Relaxed surfaces of Sr6Zn3Ge2Ga2Se16 (I213)

Miller indices refer to the conventional cell with roughly a = 14.5 Å. A slab's termination, or an adsorbate's site, needn't be the most stable one. Unless it was free, the lattice is the bulk crystal's, which may come from another functional.

A (301) slab (12 Ga, 12 Ge, 96 Se, 36 Sr and 18 Zn atoms), relaxed in r2SCAN+rVV10 with the first 93 atoms held:
174
Lattice="14.53 0 0 7.265 22.974 0 0 0 31.1073" pbc="T T F"
Se 12.614 7.978 11.981
Se 8.96 19.451 11.954
Sr 3.633 2.537 12.187
Ge 14.169 1.84 12.336
Sr 7.265 13.722 12.295
Se 6.095 0.443 12.482
Se 8.207 8.598 12.479
Zn 10.898 4.079 12.702
Se 9.925 11.846 12.705
Se 16.512 12.358 12.658
Zn 14.53 21.231 12.741
Se 19.135 19.484 12.764
Sr 14.53 5.823 13.017
Se 16.171 8.666 12.997
Se 12.548 19.865 13.109
Se 12.835 0.153 13.18
Se 5.57 11.334 13.333
Sr 10.7 17.231 13.256
Sr 14.782 17.231 13.256
Zn 19.917 17.231 13.256
Se 12.548 14.596 13.403
Se 8.905 2.821 13.515
Sr 7.265 5.664 13.495
Se 19.135 14.977 13.748
Zn 3.633 7.408 13.811
Zn 14.53 13.23 13.772
Se 9.925 22.615 13.808
Se 16.512 22.103 13.855
Se 0.942 2.889 14.034
Se 13.36 11.044 14.03
Ge 6.904 9.647 14.176
Sr 7.265 20.739 14.218
Sr 10.898 8.95 14.325
Se 5.349 3.509 14.531
Se 8.96 15.01 14.558
Ga 17.788 20.203 14.642
Se 12.077 4.194 14.829
Ge 14.891 9.418 14.862
Ga 11.272 20.914 14.879
Se 5.625 7.926 15.217
Se 15.7 14.823 15.29
Se 2.453 6.04 15.444
Sr 18.163 12.448 15.491
Se 6.323 17.711 15.516
Se 16.446 18.506 15.49
Zn 1.878 1.149 15.554
Sr 7.013 1.149 15.554
Sr 11.095 1.149 15.554
Se 9.181 6.766 15.617
Se 13.588 7.561 15.591
Sr 10.898 12.823 15.616
Se 9.718 19.232 15.663
Se 8.435 10.448 15.817
Se 12.89 17.345 15.89
Ga 4.007 4.358 16.229
Ge 7.626 15.853 16.245
Se 19.342 21.078 16.278
Ga 10.523 5.069 16.465
Se 16.225 10.262 16.549
Se 12.614 21.762 16.576
Sr 18.163 16.321 16.782
Sr 14.53 4.532 16.89
Ge 14.169 15.625 16.931
Se 6.095 14.228 17.077
Se 8.207 22.383 17.074
Se 2.66 2.656 17.299
Se 9.247 3.168 17.252
Zn 7.265 12.042 17.336
Zn 10.898 17.864 17.296
Se 11.87 10.294 17.359
Sr 14.53 19.608 17.612
Se 16.171 22.45 17.592
Se 5.283 10.676 17.704
Se 12.835 13.938 17.774
Se 12.835 2.144 17.928
Sr 3.435 8.041 17.851
Sr 7.517 8.041 17.851
Zn 12.652 8.041 17.851
Se 5.283 5.406 17.998
Se 8.905 16.605 18.11
Sr 7.265 19.448 18.09
Se 11.87 5.787 18.343
Zn 7.265 4.04 18.366
Se 9.247 12.913 18.45
Se 17.19 13.425 18.403
Zn 18.163 21.192 18.406
Se 6.095 1.854 18.625
Se 15.472 16.673 18.629
Ge 14.169 0.457 18.771
Sr 14.53 11.549 18.813
Sr 10.898 22.735 18.92
Se 19.879 17.294 19.126
Se 16.225 5.82 19.153
Se 13.25 1.567 7.761
Se 15.462 17.858 7.837
Se 3.931 5.284 7.923
Sr 1.457 2.96 8.411
Se 12.72 6.23 8.403
Se 8.961 18.501 8.385
Se 12.423 20.445 8.416
Sr 11.264 3.602 8.939
Se 4.116 1.285 8.993
Zn 4.93 3.51 9.06
Se 10.319 9.16 9.14
Se 16.349 8.451 9.231
Sr 14.469 15.166 9.188
Ge 13.974 18.941 9.244
Zn 21.219 22.872 9.191
Sr 14.021 22.758 9.277
Se 20.463 20.577 9.384
Zn 14.708 6.729 9.515
Zn 10.335 17.106 9.695
Se 12.81 12.751 9.83
Se 9.213 1.338 9.948
Ga 3.267 6.539 9.9
Sr 18.028 18.17 9.937
Ga 11.261 7.239 10.152
Se 4.837 13.136 10.206
Ge 7.514 18.831 10.199
Se 12.709 17.288 10.467
Se 1.138 0.859 10.726
Se 1.612 4.946 10.702
Se 15.537 20.157 10.72
Se 6.236 16.93 10.823
Se 6.404 3.95 10.896
Se 9.703 15.166 10.884
Se 9.807 5.454 11.006
Sr 10.773 21.576 10.966
Sr 3.838 10.276 11.131
Sr 14.198 10.354 11.081
Se 16.527 15.939 11.145
Zn 9.643 10.053 11.152
Sr 18.158 21.992 11.246
Se 12.947 3.563 11.363
Ge 7.696 2.118 11.644
Se 4.792 7.211 11.615
Ga 11.394 13.517 11.558
Ga 17.963 14.11 11.806
Ga 10.683 11.153 19.315
Se 12.089 17.895 19.416
Ge 7.746 0.262 19.475
Ga 4.15 11.744 19.574
Se 20.111 21.783 19.796
Se 16.86 19.822 19.919
Sr 11.048 3.351 19.981
Se 8.413 5.485 19.999
Se 9.205 9.398 19.98
Zn 16.85 15.138 19.969
Sr 3.35 3.668 20.118
Se 13.595 8.506 20.117
Sr 11.208 14.889 20.11
Sr 7.035 14.96 20.112
Se 16.992 10.12 20.201
Se 9.183 20.398 20.304
Se 1.239 1.274 20.364
Ga 18.025 17.892 20.415
Se 5.403 7.851 20.637
Ga 10.037 18.31 20.582
Se 13.486 21.851 20.595
Ge 14.686 6.517 20.899
Se 12.158 12.053 20.898
Se 9.237 1.142 21.072
Sr 10.879 7.234 21.204
Se 5.59 12.515 21.265
Zn 3.07 8.152 21.395
Ge 6.82 6.144 21.667
Se 13.05 5.052 21.767
Se 9.219 16.475 21.778
Se 17.452 16.207 21.927
Sr 7.108 9.975 21.965
Sr 6.56 1.606 22.083
Se 5.429 4.376 22.389
Se 16.174 6.857 22.698
Se 8.131 7.252 23.227

A (211) slab (8 Ga, 8 Ge, 64 Se, 24 Sr and 12 Zn atoms), relaxed in r2SCAN+rVV10 with the first 50 atoms held:
116
Lattice="12.5834 0 0 0 20.5486 0 0 0 25.9866" pbc="T T F"
Se 9.653 3.615 10.923
Se 3.379 6.63 10.922
Sr 0.114 2.569 11.033
Se 3.216 2.74 10.971
Se 9.495 7.564 10.953
Sr 6.437 7.706 11.078
Se 3.922 13.585 11.114
Se 10.196 17.266 11.115
Se 7.573 10.768 11.398
Se 10.196 13.411 11.368
Se 3.922 17.399 11.394
Se 1.264 20.07 11.423
Zn 5.207 11.515 11.639
Zn 11.571 19.22 11.588
Ga 10.27 5.667 12.049
Ge 3.986 4.626 12.06
Se 7.41 0 12.157
Se 0.098 5.616 12.247
Se 1.106 10.274 12.192
Sr 4.308 0.14 12.274
Se 6.361 4.643 12.256
Sr 10.632 10.096 12.252
Se 0.876 15.411 12.355
Ge 4.82 15.411 12.355
Se 7.13 15.411 12.355
Ga 11.135 15.411 12.355
Sr 1.952 12.843 13.632
Sr 2.243 7.884 13.735
Sr 8.275 17.98 13.677
Sr 8.503 2.429 13.757
Se 11.605 2.397 13.937
Se 5.301 7.847 13.919
Sr 8.275 12.982 13.918
Sr 1.952 17.802 13.941
Se 5.22 11.796 14.058
Se 11.505 19.055 14.074
Se 3.116 4.804 14.271
Se 9.414 5.47 14.304
Se 3.922 15.25 14.556
Se 10.196 15.557 14.581
Se 5.22 18.694 14.634
Se 5.458 2.001 14.719
Se 11.768 8.287 14.744
Se 11.505 12.1 14.651
Se 2.166 0.333 14.942
Ge 12.375 0.511 15.026
Ga 6.075 9.745 15.015
Se 8.487 9.941 14.96
Zn 9.402 7.706 15.27
Zn 3.182 2.569 15.371
Se 7.284 12.541 7.845
Se 10.84 14.998 7.873
Se 1.055 18.134 7.862
Se 1.028 1.649 8.146
Sr 10.564 2.681 8.101
Sr 4.218 7.599 8.148
Se 7.346 8.622 8.137
Se 4.936 15.741 8.064
Sr 4.217 2.45 8.191
Sr 10.591 7.763 8.22
Sr 4.339 12.853 8.2
Sr 10.727 17.885 8.178
Se 5.929 5.092 8.347
Se 12.203 5.139 8.342
Se 7.395 1.789 8.611
Se 1.113 8.461 8.614
Se 7.559 18.459 8.721
Se 1.221 12.489 8.762
Ge 8.076 10.713 9.01
Se 10.46 10.702 8.958
Ga 1.76 20.055 8.988
Zn 11.367 13.066 9.129
Zn 5.098 17.867 9.079
Se 4.205 20.134 9.086
Sr 8.103 15.084 9.378
Sr 1.901 15.697 9.436
Se 10.506 0.109 9.795
Se 4.221 10.163 9.839
Ga 1.761 10.422 9.922
Ge 8.107 20.441 9.903
Zn 7.269 3.898 9.989
Zn 0.846 6.416 10
Sr 12.568 5.039 15.38
Sr 6.163 5.275 15.446
Se 8.426 20.349 15.738
Se 2.108 10.487 15.781
Ge 12.284 10.266 16.047
Ga 5.958 0.012 16.088
Zn 11.606 14.12 16.053
Zn 5.167 16.832 16.165
Sr 4.292 12.877 16.798
Sr 10.667 18.004 16.84
Se 1.298 13.869 16.884
Zn 9.647 1.419 16.968
Zn 3.415 8.807 17.017
Se 7.464 13.036 17.035
Se 7.612 17.055 17.014
Se 1.904 7.027 17.117
Se 1.163 17.927 17.109
Se 1.902 3.19 17.336
Se 8.166 3.242 17.251
Ge 8.557 15.016 17.306
Se 11.8 0.488 17.378
Se 8.214 7.05 17.367
Se 5.481 9.905 17.425
Ga 2.217 15.916 17.437
Ge 9.48 5.118 17.616
Ga 3.201 5.145 17.712
Sr 8.643 10.164 17.918
Sr 2.48 0.127 17.97
Se 11.602 10.32 18.217
Se 10.638 15.001 18.223
Se 4.394 15.78 18.212
Se 11.545 5.012 18.333
Se 5.358 20.389 18.294
Se 5.314 5.297 18.359
